Relaxed structures: F-43m BAs(110) on I4/mmm Na4OI2(001)

4 cells of BAs(110) on 3 of Na4OI2(001), with [1-10] along [1-10]; the film is strained by +2.1% and −3.8% in the plane and −0.1% along its normal. The learned potential PET-MAD placed the film on the substrate, for up to three pairs of terminations. DFT then relaxed up to 6 Å on each side of the interface, with the rest of the substrate held and the rest of the film rigid, and the same atoms of each slab alone.

The interface (56 As, 56 B, 18 I, 36 Na and 9 O atoms), relaxed in r2SCAN+rVV10:
175
Lattice="4.6013 4.6013 0 -9.2026 4.6013 0 0 0 60.48" pbc="T T F"
I -2.303 2.3 7.247
I 2.298 2.3 7.247
I -2.303 6.901 7.247
Na -4.6 4.6 7.444
Na 0.001 4.6 7.444
Na -4.6 9.201 7.444
O 0.004 0.003 9.679
Na -0.006 2.302 9.674
Na -6.895 4.606 9.67
O -4.597 4.604 9.679
Na -2.294 4.606 9.67
O 0.004 4.604 9.679
Na 2.307 4.606 9.67
Na -4.607 6.904 9.674
Na -0.006 6.904 9.674
Na 0 0 11.925
Na -4.601 4.601 11.925
Na 0 4.601 11.925
I -2.301 2.301 12.072
I 2.301 2.301 12.072
I -2.301 6.902 12.072
I 0 0 15.142
I -4.601 4.601 15.142
I 0 4.601 15.142
Na -2.301 2.301 15.289
Na 2.301 2.301 15.289
Na -2.301 6.902 15.289
Na -4.601 2.301 17.545
O -2.301 2.301 17.545
Na 0 2.301 17.545
O 2.301 2.301 17.545
Na -6.902 4.601 17.545
Na -2.301 4.601 17.545
Na 2.301 4.601 17.545
Na -4.601 6.902 17.545
O -2.301 6.902 17.545
Na -2.301 2.301 19.801
Na 2.301 2.301 19.801
Na -2.301 6.902 19.801
I 0 0 19.948
I -4.601 4.601 19.948
I 0 4.601 19.948
I -2.301 2.301 23.018
I 2.301 2.301 23.018
I -2.301 6.902 23.018
Na 0 0 23.165
Na -4.601 4.601 23.165
Na 0 4.601 23.165
Na 0 2.299 25.418
Na -6.906 4.602 25.409
O -4.618 4.614 25.412
Na -2.301 4.597 25.398
O 0.001 4.597 25.404
Na 2.298 4.598 25.417
Na -4.607 6.902 25.409
Na 0 6.899 25.398
O -4.594 9.191 25.424
Na -4.617 4.612 27.643
I -2.318 2.308 27.665
Na -0.006 4.603 27.657
Na -4.587 9.184 27.665
I -2.262 6.852 27.804
I 2.254 2.337 27.923
As -0.842 3.066 31.067
As -6.613 4.212 31.065
As 1.443 5.35 31.063
As -4.303 6.517 31.064
B -1.28 1.186 31.589
B 1.038 3.47 31.601
B -4.735 4.64 31.6
B -2.418 6.926 31.588
As -0.206 0.112 32.891
As 2.104 2.404 32.898
As -3.655 3.561 32.888
B -1.651 3.857 32.891
B -7.402 5.006 32.895
As -1.351 5.859 32.892
B 0.652 6.158 32.889
B -5.099 7.309 32.893
B -1.079 0.986 34.593
As -0.798 3.006 34.574
B 1.223 3.286 34.592
As -6.549 4.155 34.575
B -4.529 4.436 34.591
As 1.503 5.307 34.574
As -4.248 6.457 34.574
B -2.227 6.735 34.593
As -0.218 0.127 36.267
As 2.083 2.427 36.267
As -3.669 3.577 36.267
B -1.645 3.853 36.267
B -7.396 5.003 36.267
As -1.368 5.878 36.267
B 0.656 6.154 36.267
B -5.096 7.304 36.267
B -1.07 0.977 37.956
As -0.793 3.002 37.955
B 1.231 3.278 37.956
As -6.545 4.153 37.955
B -4.521 4.428 37.956
As 1.507 5.303 37.955
As -4.244 6.453 37.955
B -2.22 6.729 37.956
As -0.218 0.127 39.643
As 2.083 2.427 39.643
As -3.669 3.577 39.643
B -1.645 3.853 39.644
B -7.396 5.003 39.644
As -1.368 5.878 39.643
B 0.656 6.154 39.644
B -5.096 7.304 39.644
B -1.07 0.977 41.332
As -0.793 3.002 41.332
B 1.231 3.278 41.332
As -6.545 4.153 41.332
B -4.521 4.428 41.332
As 1.507 5.303 41.332
As -4.244 6.453 41.332
B -2.22 6.729 41.332
As -0.218 0.127 43.02
As 2.083 2.427 43.02
As -3.669 3.577 43.02
B -1.645 3.853 43.02
B -7.396 5.003 43.02
As -1.368 5.878 43.02
B 0.656 6.154 43.02
B -5.096 7.304 43.02
B -1.07 0.977 44.709
As -0.793 3.002 44.708
B 1.231 3.278 44.709
As -6.545 4.153 44.708
B -4.521 4.428 44.709
As 1.507 5.303 44.708
As -4.244 6.453 44.708
B -2.22 6.729 44.709
As -0.218 0.127 46.396
As 2.083 2.427 46.396
As -3.669 3.577 46.396
B -1.645 3.853 46.397
B -7.396 5.003 46.397
As -1.368 5.878 46.396
B 0.656 6.154 46.397
B -5.096 7.304 46.397
B -1.07 0.977 48.085
As -0.793 3.002 48.084
B 1.231 3.278 48.085
As -6.545 4.153 48.084
B -4.521 4.428 48.085
As 1.507 5.303 48.084
As -4.244 6.453 48.084
B -2.22 6.729 48.085
As -0.22 0.131 49.77
As 2.08 2.432 49.77
As -3.671 3.582 49.77
B -1.646 3.857 49.756
B -7.398 5.007 49.756
As -1.37 5.883 49.77
B 0.654 6.157 49.756
B -5.097 7.308 49.756
B -1.069 0.98 51.466
As -0.774 2.986 51.456
B 1.232 3.281 51.466
As -6.525 4.136 51.456
B -4.52 4.431 51.466
As 1.527 5.287 51.456
As -4.224 6.437 51.456
B -2.219 6.732 51.466
B -1.842 4.051 52.749
B -7.594 5.202 52.749
B 0.459 6.352 52.749
B -5.293 7.502 52.749
As -0.269 0.179 53.292
As 2.032 2.48 53.292
As -3.72 3.63 53.292
As -1.419 5.931 53.292

The strained slab of F-43m BAs(110) alone (56 As and 56 B atoms), relaxed in r2SCAN+rVV10:
112
Lattice="4.6013 4.6013 0 -9.2026 4.6013 0 0 0 35.84" pbc="T T F"
As -0.86 3.059 6.801
As -6.611 4.209 6.8
As 1.441 5.36 6.8
As -4.311 6.51 6.8
B -1.284 1.182 7.345
B 1.017 3.483 7.345
B -4.735 4.633 7.345
B -2.434 6.934 7.345
As -0.209 0.108 8.639
As 2.092 2.409 8.639
As -3.66 3.559 8.639
B -1.656 3.856 8.634
B -7.408 5.006 8.634
As -1.359 5.86 8.638
B 0.644 6.157 8.633
B -5.107 7.308 8.633
B -1.085 0.984 10.338
As -0.805 3.004 10.318
B 1.215 3.285 10.338
As -6.557 4.154 10.318
B -4.536 4.435 10.338
As 1.495 5.305 10.318
As -4.256 6.455 10.318
B -2.236 6.735 10.338
As -0.227 0.126 12.012
As 2.073 2.427 12.012
As -3.678 3.577 12.012
B -1.654 3.853 12.012
B -7.406 5.003 12.012
As -1.378 5.878 12.012
B 0.647 6.153 12.012
B -5.105 7.304 12.012
B -1.079 0.977 13.701
As -0.802 3.002 13.7
B 1.222 3.278 13.701
As -6.554 4.152 13.7
B -4.53 4.428 13.701
As 1.498 5.303 13.7
As -4.253 6.453 13.7
B -2.229 6.729 13.701
As -0.227 0.126 15.388
As 2.073 2.427 15.388
As -3.678 3.577 15.388
B -1.654 3.853 15.389
B -7.406 5.003 15.389
As -1.378 5.878 15.388
B 0.647 6.153 15.389
B -5.105 7.304 15.389
B -1.079 0.977 17.077
As -0.802 3.002 17.076
B 1.222 3.278 17.077
As -6.554 4.152 17.076
B -4.53 4.428 17.077
As 1.498 5.303 17.076
As -4.253 6.453 17.076
B -2.229 6.729 17.077
As -0.227 0.126 18.765
As 2.073 2.427 18.765
As -3.678 3.577 18.765
B -1.654 3.853 18.765
B -7.406 5.003 18.765
As -1.378 5.878 18.765
B 0.647 6.153 18.765
B -5.105 7.304 18.765
B -1.079 0.977 20.454
As -0.802 3.002 20.453
B 1.222 3.278 20.454
As -6.554 4.152 20.453
B -4.53 4.428 20.454
As 1.498 5.303 20.453
As -4.253 6.453 20.453
B -2.229 6.729 20.454
As -0.227 0.126 22.141
As 2.073 2.427 22.141
As -3.678 3.577 22.141
B -1.654 3.853 22.142
B -7.406 5.003 22.142
As -1.378 5.878 22.141
B 0.647 6.153 22.142
B -5.105 7.304 22.142
B -1.079 0.977 23.83
As -0.802 3.002 23.829
B 1.222 3.278 23.83
As -6.554 4.152 23.829
B -4.53 4.428 23.83
As 1.498 5.303 23.829
As -4.253 6.453 23.829
B -2.229 6.729 23.83
As -0.229 0.131 25.514
As 2.071 2.432 25.514
As -3.68 3.582 25.514
B -1.655 3.856 25.501
B -7.407 5.007 25.501
As -1.38 5.883 25.514
B 0.645 6.157 25.501
B -5.106 7.307 25.501
B -1.078 0.98 27.211
As -0.783 2.986 27.201
B 1.222 3.281 27.211
As -6.534 4.136 27.201
B -4.529 4.431 27.211
As 1.518 5.286 27.201
As -4.234 6.437 27.201
B -2.229 6.732 27.211
B -1.851 4.051 28.494
B -7.603 5.201 28.494
B 0.449 6.352 28.494
B -5.302 7.502 28.494
As -0.278 0.179 29.037
As 2.023 2.48 29.037
As -3.729 3.63 29.037
As -1.428 5.931 29.037
